Relaxed point defects in Pr2SiO4Te (Pbcm)

Each is one defect in a periodic cell, named by the atoms that it adds and removes. Nearby atoms may have rearranged, and its site needn't be the most stable one. Unless it was free, the lattice is the bulk crystal's, which may come from another functional.

Pr in place of one O atom (O31Pr17Si8Te8, charge +4, atomic moments summing to 0.6 μB), loosely relaxed in r2SCAN:
64
Lattice="6.3732 -7.2942 0 -6.3732 -7.2942 0 0 0 -11.302" pbc="T T T"
Si -0.129 -11.72 -11.298
Pr -3.664 -9.67 -11.277
Pr 2.53 -9.301 -11.223
Pr 3.715 -5.943 -11.157
O -1.219 -10.495 -11.073
O 1.587 -6.93 -10.945
O -1.607 -3.188 -10.902
O 0.41 -1.673 -10.094
O -0.393 -12.65 -9.975
O -0.261 -5.381 -10.047
O 0.351 -8.969 -9.938
Te -2.791 -7.828 -8.797
Te 2.541 -11.575 -8.56
Te 2.636 -4.249 -8.568
Te 3.805 -7.957 -8.542
Pr 0.727 -7.014 -8.465
Pr -0.694 -3.418 -8.465
Pr -0.694 -10.615 -8.315
Pr -5.826 -7.021 -8.163
O 0.241 -8.879 -6.952
O -0.314 -5.333 -6.976
O 0.295 -1.766 -6.936
O -0.334 -12.547 -6.84
O -1.745 -10.281 -6.095
O 1.732 -6.69 -6.097
O -1.76 -3.095 -6.069
O -4.725 -6.715 -5.967
Si -0.777 -9.029 -5.664
Si 0.717 -5.473 -5.692
Si -0.749 -1.887 -5.662
Si 0.702 -12.735 -5.569
Pr -3.93 -9.11 -5.649
Pr 2.453 -9.043 -5.616
Pr -2.481 -5.411 -5.625
Pr 3.871 -5.395 -5.549
O 4.692 -7.881 -5.313
O -1.783 -7.798 -5.302
O 1.685 -4.21 -5.305
O 1.684 -11.485 -5.216
O 0.26 -9.209 -4.399
O -0.294 -5.634 -4.399
O 0.264 -2.023 -4.37
O -0.317 -12.903 -4.292
Pr 5.586 -7.653 -2.973
Pr 0.697 -11.153 -2.929
Te -2.561 -10.343 -2.91
Pr -0.713 -7.569 -2.876
Te 2.574 -6.798 -2.866
Pr 0.767 -3.997 -2.892
Te -2.542 -3.164 -2.765
Te -3.865 -6.714 -2.697
O -0.618 -12.646 -1.254
O 0.467 -9.156 -1.309
O -0.314 -5.669 -1.327
O 0.493 -2.071 -1.288
O 4.956 -7.942 -0.45
O 1.776 -4.468 -0.462
O -1.651 -7.921 -0.422
O 1.432 -11.486 -0.314
Pr -5.425 -6.94 -0.095
Si 0.709 -5.618 -0.051
Si -0.603 -2.029 -0.064
Si -0.507 -8.954 -0.019
Pr -2.321 -5.486 -0.011

Pr in place of one O atom (O31Pr17Si8Te8, charge -2, atomic moments summing to 0.6 μB), loosely relaxed in r2SCAN:
64
Lattice="6.3732 -7.2942 0 -6.3732 -7.2942 0 0 0 -11.302" pbc="T T T"
Si 0.618 -5.475 -11.12
O -1.758 -10.38 -10.965
O 1.735 -6.762 -11.037
O -4.639 -6.656 -10.973
O -1.718 -2.981 -10.983
O -0.289 -12.595 -10.068
O 0.322 -9.164 -10.083
O 0.323 -1.602 -10.105
Pr -1.282 -6.221 -8.798
Te 2.627 -11.437 -8.562
Pr 1.14 -7.343 -8.56
Pr -0.745 -10.73 -8.499
Te 4.093 -7.774 -8.466
Pr -5.544 -6.922 -8.49
Te 2.577 -4.519 -8.519
Pr -0.646 -3.192 -8.491
Te -2.99 -8.566 -8.388
O -0.251 -12.565 -6.933
O 0.285 -9.124 -6.902
O -0.304 -4.992 -6.805
O 0.339 -1.629 -6.826
O -4.625 -6.649 -6.055
O 1.646 -6.702 -6.048
O -1.799 -2.952 -6.025
O -1.75 -10.409 -5.941
Pr 3.912 -5.463 -5.691
Si 0.756 -12.717 -5.646
Si -0.751 -9.157 -5.634
Pr 2.436 -9.05 -5.646
Pr -2.429 -5.359 -5.615
Si 0.74 -5.408 -5.638
Si -0.743 -1.788 -5.61
Pr -3.938 -9.059 -5.465
O -1.691 -7.869 -5.273
O 1.704 -11.458 -5.23
O 4.702 -7.801 -5.2
O 1.767 -4.215 -5.19
O -0.271 -12.885 -4.366
O 0.272 -9.252 -4.331
O -0.263 -5.615 -4.326
O 0.237 -2.004 -4.294
Te -3.819 -6.771 -2.877
Te 2.572 -6.731 -2.882
Pr 0.691 -11.197 -2.843
Te -2.569 -10.381 -2.779
Pr -0.7 -7.555 -2.832
Pr 5.632 -7.559 -2.842
Te -2.612 -3.055 -2.843
Pr 0.736 -3.983 -2.746
O -0.304 -12.906 -1.346
O 0.235 -9.219 -1.336
O -0.281 -5.638 -1.32
O 0.286 -1.944 -1.35
O 1.626 -11.458 -0.5
O 4.688 -7.804 -0.471
O 1.666 -4.246 -0.402
Pr -2.486 -5.266 -0.291
O -1.712 -7.83 -0.243
Si 0.711 -12.739 -0.055
Pr -3.925 -9.071 -0.079
Si -0.723 -1.757 -0.057
Si -0.756 -9.139 -0.013
Pr 2.447 -9.074 -0.027
Pr 3.842 -5.452 -0.048

Pr in place of one Te atom (O32Pr17Si8Te7, charge +1, atomic moments summing to 1 μB), loosely relaxed in r2SCAN:
64
Lattice="6.3732 -7.2942 0 -6.3732 -7.2942 0 0 0 -11.302" pbc="T T T"
Pr -3.937 -9.089 -11.292
Si 0.724 -12.742 -11.166
O 1.788 -11.485 -11.126
O -1.713 -10.333 -10.883
O -4.752 -6.771 -10.901
O 1.799 -6.684 -10.938
O -1.797 -3.069 -10.93
O -0.227 -5.344 -10.067
O -0.428 -12.686 -9.98
O 0.285 -8.905 -10.036
O 0.275 -1.752 -10.049
Pr 2.581 -11.281 -8.492
Pr -0.73 -10.669 -8.494
Te 3.623 -8.204 -8.49
Te -2.661 -7.394 -8.493
Pr -5.867 -7.126 -8.492
Pr 0.74 -7.017 -8.492
Te 2.618 -4.152 -8.493
Pr -0.587 -3.507 -8.489
O -0.424 -12.682 -7.006
O 0.288 -8.904 -6.948
O -0.222 -5.345 -6.918
O 0.276 -1.747 -6.932
O -1.712 -10.332 -6.104
O -4.749 -6.77 -6.079
O 1.805 -6.683 -6.043
O -1.79 -3.069 -6.045
O 1.799 -11.484 -5.878
Si 0.731 -12.738 -5.822
Pr -3.933 -9.089 -5.695
Si -0.725 -9.108 -5.675
Si -0.756 -1.857 -5.659
Pr -2.393 -5.503 -5.64
Si 0.79 -5.472 -5.637
Pr 3.934 -5.371 -5.584
Pr 2.473 -8.977 -5.507
O 4.722 -7.835 -5.256
O -1.701 -7.881 -5.222
O 1.725 -4.198 -5.233
O -0.192 -12.74 -4.447
O 0.291 -9.317 -4.379
O -0.228 -5.655 -4.352
O 0.257 -2.018 -4.358
Pr 0.663 -11.219 -2.835
Te -2.569 -10.391 -2.841
Pr -0.751 -7.597 -2.843
Pr 5.729 -7.608 -2.838
Te 2.607 -6.762 -2.841
Te -3.852 -6.71 -2.84
Pr 0.734 -3.948 -2.84
Te -2.629 -3.159 -2.839
O 0.289 -9.312 -1.302
O -0.233 -5.656 -1.329
O 0.251 -2.02 -1.321
O -0.201 -12.752 -1.238
O -1.703 -7.881 -0.463
O 4.718 -7.838 -0.423
O 1.723 -4.2 -0.449
Pr 2.468 -8.976 -0.172
Pr 3.929 -5.372 -0.096
Si -0.728 -9.106 -0.007
Pr -2.399 -5.502 -0.043
Si 0.784 -5.473 -0.045
Si -0.76 -1.86 -0.018

Pr in place of one Te atom (O32Pr17Si8Te7, charge +3), loosely relaxed in r2SCAN:
64
Lattice="6.3732 -7.2942 0 -6.3732 -7.2942 0 0 0 -11.302" pbc="T T T"
Si 0.771 -12.714 -11.13
O 1.884 -11.485 -11.022
O -1.745 -3.095 -10.986
O -1.773 -10.304 -10.889
O -4.767 -6.785 -10.913
O 1.781 -6.713 -10.935
O -0.251 -5.353 -10.073
O 0.29 -9.015 -9.993
O 0.292 -1.799 -10.033
O -0.25 -12.546 -9.841
Pr 1.996 -11.178 -8.487
Pr -1.099 -10.517 -8.494
Te 3.555 -8.412 -8.489
Te -2.713 -7.279 -8.49
Pr -5.913 -7.232 -8.493
Pr 0.714 -7.045 -8.493
Te 2.511 -4.314 -8.496
Pr -0.692 -3.521 -8.491
O -0.243 -12.54 -7.141
O 0.292 -9.018 -6.993
O -0.25 -5.354 -6.914
O 0.293 -1.797 -6.95
O -1.773 -10.305 -6.095
O -4.764 -6.784 -6.072
O 1.781 -6.715 -6.05
O 1.883 -11.485 -5.953
O -1.743 -3.095 -5.993
Si 0.772 -12.715 -5.85
Si -0.708 -9.126 -5.682
Si -0.724 -1.868 -5.654
Pr -3.926 -9.06 -5.615
Pr -2.358 -5.478 -5.603
Si 0.786 -5.484 -5.643
Pr 3.936 -5.355 -5.598
Pr 2.519 -8.953 -5.448
O -1.649 -7.865 -5.251
O 4.758 -7.824 -5.302
O 1.741 -4.22 -5.242
O -0.181 -12.687 -4.511
O 0.314 -9.345 -4.4
O -0.222 -5.655 -4.343
O 0.287 -1.997 -4.348
Pr 0.642 -11.217 -2.841
Te -2.56 -10.385 -2.843
Pr -0.699 -7.613 -2.841
Pr 5.752 -7.604 -2.84
Te 2.642 -6.754 -2.843
Te -3.82 -6.691 -2.839
Pr 0.756 -3.957 -2.843
Te -2.611 -3.17 -2.836
O 0.314 -9.346 -1.282
O -0.223 -5.654 -1.34
O 0.285 -1.999 -1.333
O -0.179 -12.681 -1.168
O -1.648 -7.864 -0.435
O 4.757 -7.826 -0.382
O 1.741 -4.219 -0.444
Pr 2.514 -8.954 -0.227
Pr -3.929 -9.058 -0.069
Pr -2.362 -5.477 -0.081
Pr 3.938 -5.353 -0.088
Si -0.709 -9.126 -0.002
Si 0.786 -5.482 -0.042
Si -0.725 -1.87 -0.027

Pr in place of one Te atom (O32Pr17Si8Te7, charge +5), loosely relaxed in r2SCAN:
64
Lattice="6.3732 -7.2942 0 -6.3732 -7.2942 0 0 0 -11.302" pbc="T T T"
Si -0.732 -9.161 -11.257
Si -0.716 -1.894 -11.301
Si 0.805 -12.712 -11.114
O 1.906 -11.474 -11.002
O -1.826 -10.327 -10.862
O -4.776 -6.814 -10.897
O 1.793 -6.76 -10.905
O -1.735 -3.117 -10.928
O -0.216 -5.366 -10.08
O 0.313 -1.807 -10.01
O 0.234 -9.108 -9.901
O -0.173 -12.486 -9.791
Pr 1.853 -11.028 -8.485
Pr -1.216 -10.626 -8.484
Te 3.575 -8.427 -8.482
Pr -5.909 -7.233 -8.482
Pr 0.699 -7.067 -8.485
Te -2.788 -6.37 -8.485
Te 2.473 -4.347 -8.486
Pr -0.583 -3.553 -8.483
O -0.18 -12.486 -7.175
O 0.231 -9.106 -7.07
O 0.313 -1.809 -6.957
O -0.214 -5.366 -6.889
O -1.829 -10.324 -6.106
O -4.782 -6.814 -6.078
O 1.794 -6.761 -6.061
O 1.906 -11.475 -5.972
O -1.734 -3.119 -6.038
Si 0.803 -12.711 -5.855
Si -0.733 -9.159 -5.713
Si -0.715 -1.895 -5.666
Si 0.813 -5.526 -5.623
Pr -3.94 -9.052 -5.485
Pr -2.335 -5.445 -5.462
Pr 3.937 -5.377 -5.531
Pr 2.533 -8.975 -5.407
O -1.669 -7.875 -5.34
O 4.767 -7.854 -5.301
O 1.766 -4.261 -5.209
O -0.165 -12.682 -4.53
O 0.292 -9.359 -4.432
O -0.19 -5.711 -4.32
O 0.273 -2.047 -4.344
Pr 0.635 -11.239 -2.832
Te -2.543 -10.421 -2.832
Pr 5.745 -7.659 -2.831
Pr -0.676 -7.647 -2.833
Te -3.832 -6.759 -2.836
Te 2.652 -6.795 -2.833
Pr 0.758 -4.01 -2.832
Te -2.607 -3.227 -2.834
O -0.191 -5.713 -1.346
O 0.273 -2.046 -1.32
O 0.292 -9.358 -1.236
O -0.165 -12.683 -1.136
O 1.764 -4.261 -0.458
O 4.766 -7.854 -0.364
Pr 2.531 -8.974 -0.261
O -1.67 -7.877 -0.327
Pr -3.941 -9.054 -0.176
Pr -2.336 -5.444 -0.206
Pr 3.937 -5.377 -0.139
Si 0.812 -5.526 -0.043

Pr in place of one Te atom (O32Pr17Si8Te7, charge -1), relaxed in r2SCAN:
64
Lattice="6.3732 -7.2942 0 -6.3732 -7.2942 0 0 0 -11.302" pbc="T T T"
O 1.771 -11.512 -11.255
Pr -3.948 -9.131 -11.259
Pr -2.414 -5.509 -11.296
Si -0.772 -1.875 -11.293
Si 0.731 -12.778 -11.202
O -1.702 -10.36 -10.891
O -4.751 -6.808 -10.931
O 1.803 -6.703 -10.94
O -1.808 -3.078 -10.86
O -0.2 -5.368 -10.071
O -0.393 -12.71 -9.995
O 0.219 -8.842 -10.036
O 0.278 -1.754 -10.041
Pr 2.832 -11.099 -8.475
Pr -0.545 -10.723 -8.487
Te 3.712 -8.005 -8.488
Te -2.655 -7.193 -8.484
Pr -5.813 -7.113 -8.481
Pr 0.768 -7.009 -8.486
Te 2.659 -3.991 -8.484
Pr -0.539 -3.571 -8.482
O -0.399 -12.707 -6.973
O 0.225 -8.842 -6.932
O -0.199 -5.372 -6.897
O 0.27 -1.747 -6.925
O -1.699 -10.363 -6.083
O -1.807 -3.078 -6.099
O -4.755 -6.807 -6.047
O 1.811 -6.7 -6.031
Si 0.733 -12.774 -5.773
O 1.776 -11.51 -5.725
Pr -3.949 -9.132 -5.713
Si -0.759 -9.111 -5.658
Pr -2.409 -5.512 -5.662
Si -0.774 -1.872 -5.669
Pr 2.438 -9.048 -5.602
Si 0.797 -5.499 -5.615
Pr 3.935 -5.423 -5.621
O -1.753 -7.903 -5.202
O 4.7 -7.869 -5.238
O 1.728 -4.22 -5.224
O -0.222 -12.796 -4.415
O 0.267 -9.312 -4.371
O 0.232 -2.063 -4.365
O -0.227 -5.676 -4.34
Pr 0.662 -11.227 -2.833
Te -2.581 -10.383 -2.837
Pr -0.779 -7.604 -2.836
Pr 5.684 -7.632 -2.828
Te -3.886 -6.72 -2.837
Te 2.627 -6.726 -2.83
Pr 0.741 -3.967 -2.834
Te -2.645 -3.14 -2.832
O -0.231 -12.798 -1.253
O 0.267 -9.312 -1.295
O -0.235 -5.673 -1.329
O 0.229 -2.066 -1.299
O -1.751 -7.899 -0.474
O 4.703 -7.871 -0.424
O 1.727 -4.221 -0.441
Pr 2.435 -9.05 -0.068
Si 0.792 -5.499 -0.055
Si -0.761 -9.108 -0.012
Pr 3.931 -5.426 -0.032

Pr in place of one Te atom (O32Pr17Si8Te7, charge -3), loosely relaxed in r2SCAN:
64
Lattice="6.3732 -7.2942 0 -6.3732 -7.2942 0 0 0 -11.302" pbc="T T T"
Pr 2.409 -9.188 -11.282
Pr -3.942 -9.13 -11.271
Si -0.772 -1.883 -11.278
Pr -2.549 -5.465 -11.068
O -4.773 -6.801 -11.012
O -1.71 -10.372 -10.949
O 1.763 -6.734 -10.942
O -1.756 -3.108 -10.813
O -0.409 -12.703 -10.113
O 0.195 -8.85 -10.038
O -0.203 -5.382 -10.042
O 0.293 -1.718 -10.043
Pr -0.458 -10.737 -8.514
Te 3.772 -7.911 -8.472
Pr -5.743 -7.009 -8.539
Pr 0.794 -7.023 -8.483
Te 2.705 -4.018 -8.494
Pr -0.497 -3.539 -8.464
Te -2.594 -7.332 -8.433
Pr 2.844 -11.063 -8.26
O -0.379 -12.684 -6.956
O 0.259 -8.851 -6.913
O -0.186 -5.376 -6.903
O 0.322 -1.688 -6.921
O -4.722 -6.755 -6.066
O -1.702 -3.085 -6.068
O -1.679 -10.357 -6.036
O 1.815 -6.694 -6.027
Si 0.721 -12.774 -5.728
Pr -3.914 -9.083 -5.691
Si -0.715 -1.848 -5.666
Si -0.73 -9.101 -5.641
Pr 2.481 -9.059 -5.595
Pr -2.412 -5.47 -5.601
Si 0.805 -5.488 -5.62
Pr 3.935 -5.428 -5.65
O 1.712 -11.495 -5.529
O -1.718 -7.877 -5.208
O 4.73 -7.867 -5.235
O 1.734 -4.205 -5.241
O -0.263 -12.853 -4.398
O 0.284 -2.035 -4.359
O 0.277 -9.272 -4.338
O -0.209 -5.658 -4.338
Te -3.879 -6.776 -2.883
Pr 0.679 -11.244 -2.828
Te -2.587 -10.37 -2.839
Pr -0.801 -7.564 -2.812
Pr 5.659 -7.639 -2.828
Te 2.616 -6.697 -2.842
Pr 0.731 -3.961 -2.822
Te -2.609 -3.139 -2.846
O -0.371 -12.955 -1.36
O 0.236 -9.239 -1.308
O -0.252 -5.665 -1.33
O 0.229 -2.066 -1.287
O 1.581 -11.558 -0.533
O -1.794 -7.878 -0.428
O 4.656 -7.923 -0.409
O 1.704 -4.237 -0.421
Si 0.663 -12.817 -0.058
Si -0.788 -9.091 -0.018
Si 0.755 -5.518 -0.048
Pr 3.882 -5.49 -0.021

Pr in place of one Te atom (O32Pr17Si8Te7, charge +2, atomic moments summing to 0.5 μB), loosely relaxed in r2SCAN:
64
Lattice="6.3732 -7.2942 0 -6.3732 -7.2942 0 0 0 -11.302" pbc="T T T"
Si 0.756 -12.721 -11.162
O 1.826 -11.468 -11.131
O -1.757 -3.085 -10.986
O -1.74 -10.314 -10.891
O -4.757 -6.774 -10.904
O 1.804 -6.696 -10.934
O -0.232 -5.362 -10.063
O 0.269 -8.924 -10.026
O 0.282 -1.788 -10.036
O -0.269 -12.59 -9.872
Pr 2.237 -11.311 -8.47
Pr -0.916 -10.552 -8.496
Te 3.564 -8.39 -8.49
Te -2.696 -7.372 -8.491
Pr -5.896 -7.232 -8.495
Pr 0.736 -7.041 -8.493
Te 2.581 -4.272 -8.496
Pr -0.658 -3.554 -8.493
O -0.26 -12.588 -7.109
O 0.277 -8.933 -6.961
O -0.23 -5.361 -6.923
O 0.282 -1.788 -6.95
O -1.739 -10.315 -6.099
O -4.754 -6.777 -6.077
O 1.807 -6.696 -6.052
O -1.759 -3.085 -5.995
Si 0.757 -12.727 -5.815
O 1.827 -11.472 -5.837
Si -0.722 -9.105 -5.668
Si -0.736 -1.865 -5.655
Pr -3.927 -9.064 -5.634
Pr -2.393 -5.473 -5.627
Si 0.793 -5.48 -5.644
Pr 3.94 -5.358 -5.589
Pr 2.493 -8.968 -5.457
O 4.746 -7.825 -5.301
O -1.69 -7.871 -5.223
O 1.739 -4.208 -5.246
O -0.208 -12.728 -4.48
O 0.294 -9.315 -4.379
O -0.218 -5.653 -4.355
O 0.279 -1.997 -4.354
Pr 0.663 -11.211 -2.842
Te -2.564 -10.386 -2.846
Pr -0.74 -7.581 -2.842
Pr 5.733 -7.601 -2.841
Te -3.852 -6.703 -2.837
Te 2.631 -6.748 -2.841
Pr 0.736 -3.957 -2.841
Te -2.623 -3.146 -2.84
O 0.293 -9.315 -1.305
O -0.224 -5.653 -1.329
O 0.277 -1.996 -1.329
O -0.206 -12.719 -1.198
O -1.693 -7.868 -0.467
O 4.742 -7.825 -0.383
O 1.736 -4.209 -0.441
Pr 2.488 -8.973 -0.218
Pr -3.93 -9.061 -0.054
Pr 3.939 -5.357 -0.097
Si -0.726 -9.102 -0.019
Pr -2.396 -5.469 -0.044
Si 0.79 -5.481 -0.041
Si -0.737 -1.864 -0.028

Pr in place of one Te atom (O32Pr17Si8Te7, charge +4, atomic moments summing to 0.5 μB), loosely relaxed in r2SCAN:
64
Lattice="6.3732 -7.2942 0 -6.3732 -7.2942 0 0 0 -11.302" pbc="T T T"
Si -0.717 -9.135 -11.286
Si 0.779 -12.717 -11.124
O 1.9 -11.495 -10.993
O -1.754 -3.102 -10.953
O -1.791 -10.308 -10.872
O -4.787 -6.806 -10.915
O 1.787 -6.72 -10.915
O -0.238 -5.34 -10.079
O 0.267 -9.04 -9.957
O 0.293 -1.802 -10.022
O -0.227 -12.526 -9.824
Pr 1.991 -11.124 -8.491
Pr -1.11 -10.565 -8.492
Te 3.569 -8.385 -8.488
Pr -5.904 -7.227 -8.492
Pr 0.714 -7.04 -8.493
Te -2.731 -6.917 -8.492
Te 2.508 -4.278 -8.493
Pr -0.646 -3.52 -8.493
O -0.228 -12.525 -7.159
O 0.266 -9.039 -7.026
O 0.293 -1.803 -6.962
O -0.237 -5.339 -6.906
O -1.793 -10.306 -6.112
O -4.79 -6.808 -6.072
O 1.788 -6.72 -6.067
O 1.9 -11.497 -5.99
O -1.755 -3.103 -6.029
Si 0.779 -12.717 -5.859
Si -0.718 -9.134 -5.697
Si -0.729 -1.881 -5.667
Pr -3.938 -9.056 -5.57
Si 0.799 -5.49 -5.641
Pr 3.937 -5.358 -5.566
Pr -2.351 -5.474 -5.529
Pr 2.52 -8.956 -5.431
O -1.659 -7.869 -5.277
O 4.757 -7.837 -5.305
O 1.755 -4.229 -5.23
O -0.177 -12.676 -4.525
O 0.306 -9.349 -4.417
O 0.275 -2.023 -4.356
O -0.206 -5.675 -4.339
Pr 0.641 -11.227 -2.84
Te -2.556 -10.384 -2.844
Pr -0.691 -7.622 -2.839
Pr 5.746 -7.634 -2.84
Te 2.642 -6.774 -2.841
Te -3.83 -6.736 -2.84
Pr 0.753 -3.977 -2.84
Te -2.615 -3.19 -2.843
O 0.307 -9.349 -1.264
O -0.207 -5.676 -1.343
O 0.275 -2.022 -1.325
O -0.178 -12.674 -1.156
O 1.754 -4.23 -0.454
O -1.658 -7.87 -0.406
O 4.756 -7.837 -0.377
Pr 2.519 -8.955 -0.249
Pr -2.352 -5.473 -0.154
Pr -3.938 -9.057 -0.11
Pr 3.938 -5.358 -0.12
Si 0.797 -5.49 -0.042
Si -0.729 -1.88 -0.014

Pr in place of one Te atom (O32Pr17Si8Te7, charge -2, atomic moments summing to 0.5 μB), loosely relaxed in r2SCAN:
64
Lattice="6.3732 -7.2942 0 -6.3732 -7.2942 0 0 0 -11.302" pbc="T T T"
Pr -3.94 -9.133 -11.272
Si -0.769 -1.881 -11.284
Pr -2.497 -5.493 -11.201
O -4.76 -6.793 -10.969
O -1.708 -10.365 -10.92
O 1.772 -6.725 -10.941
O -1.763 -3.106 -10.833
O -0.388 -12.681 -10.071
O 0.204 -8.849 -10.029
O -0.212 -5.385 -10.048
O 0.291 -1.724 -10.042
Pr -0.529 -10.708 -8.497
Te 3.743 -7.945 -8.48
Te -2.588 -7.367 -8.464
Pr -5.772 -7.029 -8.51
Pr 0.789 -7.019 -8.478
Te 2.674 -4.018 -8.489
Pr -0.51 -3.547 -8.476
Pr 2.88 -11.051 -8.314
O -0.382 -12.675 -6.963
O 0.248 -8.85 -6.911
O -0.191 -5.37 -6.9
O 0.303 -1.706 -6.929
O -1.69 -10.357 -6.054
O -4.739 -6.771 -6.058
O -1.752 -3.068 -6.085
O 1.816 -6.694 -6.029
Si 0.733 -12.759 -5.745
Pr -3.926 -9.093 -5.687
Si -0.738 -1.849 -5.673
O 1.76 -11.494 -5.628
Si -0.738 -9.11 -5.637
Pr 2.461 -9.046 -5.583
Pr -2.403 -5.49 -5.612
Si 0.806 -5.489 -5.618
Pr 3.941 -5.42 -5.626
O -1.725 -7.891 -5.194
O 4.721 -7.858 -5.238
O 1.735 -4.207 -5.237
O -0.237 -12.808 -4.403
O 0.262 -2.047 -4.367
O 0.279 -9.298 -4.343
O -0.209 -5.664 -4.337
Te -3.886 -6.772 -2.862
Pr 0.672 -11.241 -2.785
Te -2.597 -10.377 -2.831
Pr -0.791 -7.585 -2.818
Pr 5.664 -7.636 -2.832
Te 2.615 -6.71 -2.841
Pr 0.742 -3.962 -2.826
Te -2.593 -3.138 -2.841
O -0.35 -12.94 -1.33
O 0.245 -9.254 -1.298
O -0.259 -5.665 -1.323
O 0.233 -2.062 -1.291
O 1.615 -11.551 -0.418
O -1.78 -7.882 -0.437
O 4.667 -7.911 -0.413
O 1.707 -4.236 -0.424
Si 0.67 -12.819 -0.024
Si -0.778 -9.093 -0.009
Pr 2.422 -9.131 -0.013
Si 0.761 -5.514 -0.045
Pr 3.889 -5.475 -0.023

Si in place of one O atom (O31Pr16Si9Te8, charge +2), loosely relaxed in r2SCAN:
64
Lattice="6.3732 -7.2942 0 -6.3732 -7.2942 0 0 0 -11.302" pbc="T T T"
Si -0.598 -9.136 -11.27
Pr 2.519 -9.248 -11.235
Pr -2.392 -5.598 -11.219
Pr 3.834 -5.647 -11.192
Si -0.662 -1.71 -11.21
Pr -3.649 -9.618 -10.92
O 1.664 -6.784 -10.908
O -1.507 -3.062 -10.927
O -1.47 -10.463 -10.834
O -0.28 -12.799 -10.053
O 0.393 -8.986 -9.961
O -0.294 -5.363 -9.989
O 0.36 -1.561 -9.933
Te 2.595 -11.54 -8.562
Pr -0.645 -10.655 -8.451
Te 3.799 -7.898 -8.467
Te -2.585 -7.807 -8.489
Pr 0.735 -7.012 -8.46
Pr -0.687 -3.343 -8.462
Pr -5.701 -6.998 -8.351
Te 2.6 -4.255 -8.418
O -0.301 -12.577 -6.928
O 0.282 -8.931 -6.929
O -0.298 -5.292 -6.946
O 0.301 -1.666 -6.903
O -1.723 -10.318 -6.036
O -4.675 -6.67 -6.002
O 1.702 -6.678 -6.047
O -1.718 -3.045 -6.043
Pr -2.452 -5.412 -5.73
Si 0.717 -12.706 -5.634
Pr -3.919 -9.093 -5.62
Si -0.755 -9.058 -5.65
Pr 2.457 -9.048 -5.609
Si 0.71 -5.445 -5.643
Pr 3.885 -5.395 -5.617
Si -0.735 -1.808 -5.625
O 1.698 -11.456 -5.269
O 4.662 -7.836 -5.254
O -1.739 -7.81 -5.25
O 1.671 -4.183 -5.234
O -0.325 -12.854 -4.364
O 0.269 -9.205 -4.359
O -0.318 -5.593 -4.36
O 0.267 -1.927 -4.316
Pr 0.644 -11.122 -2.869
Pr 5.491 -7.503 -2.902
Te -3.856 -6.582 -2.879
Te -2.648 -10.235 -2.793
Pr -0.711 -7.577 -2.798
Te 2.508 -6.674 -2.839
Pr 0.705 -3.927 -2.837
Te -2.548 -3.079 -2.78
O -0.628 -12.634 -1.402
O 0.394 -9.265 -1.274
O -0.339 -5.646 -1.281
O 0.502 -1.548 -1.159
Si -4.801 -7.401 -0.763
O 1.65 -11.625 -0.415
O 4.657 -7.86 -0.385
O 1.647 -4.283 -0.403
O -1.606 -7.923 -0.348
Si 0.497 -12.753 -0.199
Si 0.69 -5.538 -0.001

Si in place of one O atom (O31Pr16Si9Te8, charge +4), loosely relaxed in r2SCAN:
64
Lattice="6.3732 -7.2942 0 -6.3732 -7.2942 0 0 0 -11.302" pbc="T T T"
Si 0.774 -12.787 -11.262
Pr 2.484 -9.245 -11.208
Pr 4.101 -5.536 -11.102
O -1.702 -10.369 -10.91
O -4.716 -6.804 -10.858
O -1.726 -3.19 -10.942
O 1.647 -6.793 -10.841
O 0.501 -2.329 -10.179
Si 0.862 -4.092 -10.143
O 0.322 -8.992 -10
O -0.216 -12.582 -9.947
Te -2.528 -7.772 -8.565
Pr -0.667 -10.593 -8.459
Te 3.844 -7.74 -8.499
Pr 0.694 -6.996 -8.463
Te 2.507 -11.438 -8.431
Pr -5.6 -6.925 -8.379
Te 2.607 -4.122 -8.395
Pr -0.998 -3.237 -8.18
O -0.327 -5.304 -6.957
O -0.304 -12.589 -6.892
O 0.275 -8.912 -6.95
O 0.203 -1.552 -6.893
O -1.747 -10.341 -6.12
O -4.668 -6.69 -6.021
O 1.719 -6.695 -6.031
O -1.72 -2.985 -5.919
Si -0.765 -9.107 -5.679
Pr 2.411 -9.141 -5.671
Si 0.697 -5.478 -5.671
Si 0.716 -12.742 -5.602
Pr -3.929 -9.056 -5.626
Pr -2.499 -5.49 -5.604
Pr 3.921 -5.414 -5.572
Si -0.784 -1.676 -5.571
O -1.758 -7.876 -5.256
O 1.624 -4.186 -5.271
O 1.713 -11.514 -5.198
O 4.563 -7.777 -5.136
O 0.253 -9.284 -4.39
O -0.32 -5.667 -4.381
O -0.3 -12.905 -4.311
O 0.289 -1.83 -4.335
Pr 0.545 -3.836 -3.048
Te -2.627 -10.459 -2.873
Pr -0.807 -7.687 -2.887
Pr 0.728 -11.218 -2.8
Te 3.754 -10.263 -2.803
Te -3.816 -6.72 -2.771
Pr 5.706 -7.53 -2.738
Te 2.505 -6.728 -2.684
O -0.31 -5.663 -1.361
O 0.331 -2.053 -1.374
O 0.338 -9.313 -1.285
O -0.292 -12.896 -1.214
Si 1.176 -5.911 -0.792
O 1.788 -11.583 -0.364
O -1.615 -7.874 -0.446
Pr -3.768 -8.951 -0.262
O 4.838 -7.937 -0.282
O 1.687 -4.332 -0.317
Si -0.695 -2.016 -0.095
Si -0.679 -9.151 -0.001
Pr -2.424 -5.493 -0.022
